LiAgFeTe2 (C2/m)

This crystal was built from LiAgCuSe2 (C2/m; itself a randomly generated crystal) by replacing Se by Te, then replacing Cu by Fe.

How was it computed?
Structure relaxed by PBEsol in the program VASP. Relaxed separately: the machine-learned potential PET-OMat-S.

Computing times, on virtual CPUs of a shared server
Method | k-points | One run
PBEsol (VASP) | 7×7×8 | 5.5 min on 2 CPUs
PET-OMat-S | n/a | under 1 s on 1 CPU
One run is the wall time to compute the 5-atom cell from scratch, at fixed geometry with those k-points, plus any analysis of its bands, orbitals and charges, which differs between methods.

A machine-learned potential finds that this structure, once disturbed, distorts and gains at least 125 meV per atom. The density of states is a broadened average over interpolated bands, and can be 20% or more from the value at the Fermi level itself. Bulk LiAgFeTe2 was computed with parallel spins. At its relaxed geometry under PBEsol, the lower of two antiparallel starts ends about 20 meV per magnetic atom lower, so the moment, gap and stability given are not the ground state's.

Where are the atoms?
The crystal is monoclinic (C2/m). Its primitive cell in fractional coordinates:
a, b, c = 5.365, 5.365, 5.337 Å; α, β, γ = 114.29°, 114.29°, 88.69°
Li 0 0 0.5
Fe 0.5 0.5 0.5
Te 0 0.5 0.5
Te 0.5 0 0.5
Ag 0.5 0.5 0

What is known of its stability?
At 0 K, PET-OMat-S finds it unstable, with imaginary vibration at the zone centre (down to 42i cm⁻¹). In PBEsol it is unstable against its elements.

What does the calculation predict?
Property | PBEsol | PET-OMat-S
Formation energy (eV/atom) | 0.107 | 0.015
Spin moment per atom (μB) | 0.63 | n/a
Volume per atom (Å³) | 25.12 | 27.04
Bulk modulus (GPa) | n/a | 36
Density of states at E_F (states/eV per atom) | 0.92 | n/a

It has no band gap in PBEsol, and the states at the Fermi level are mainly Fe d.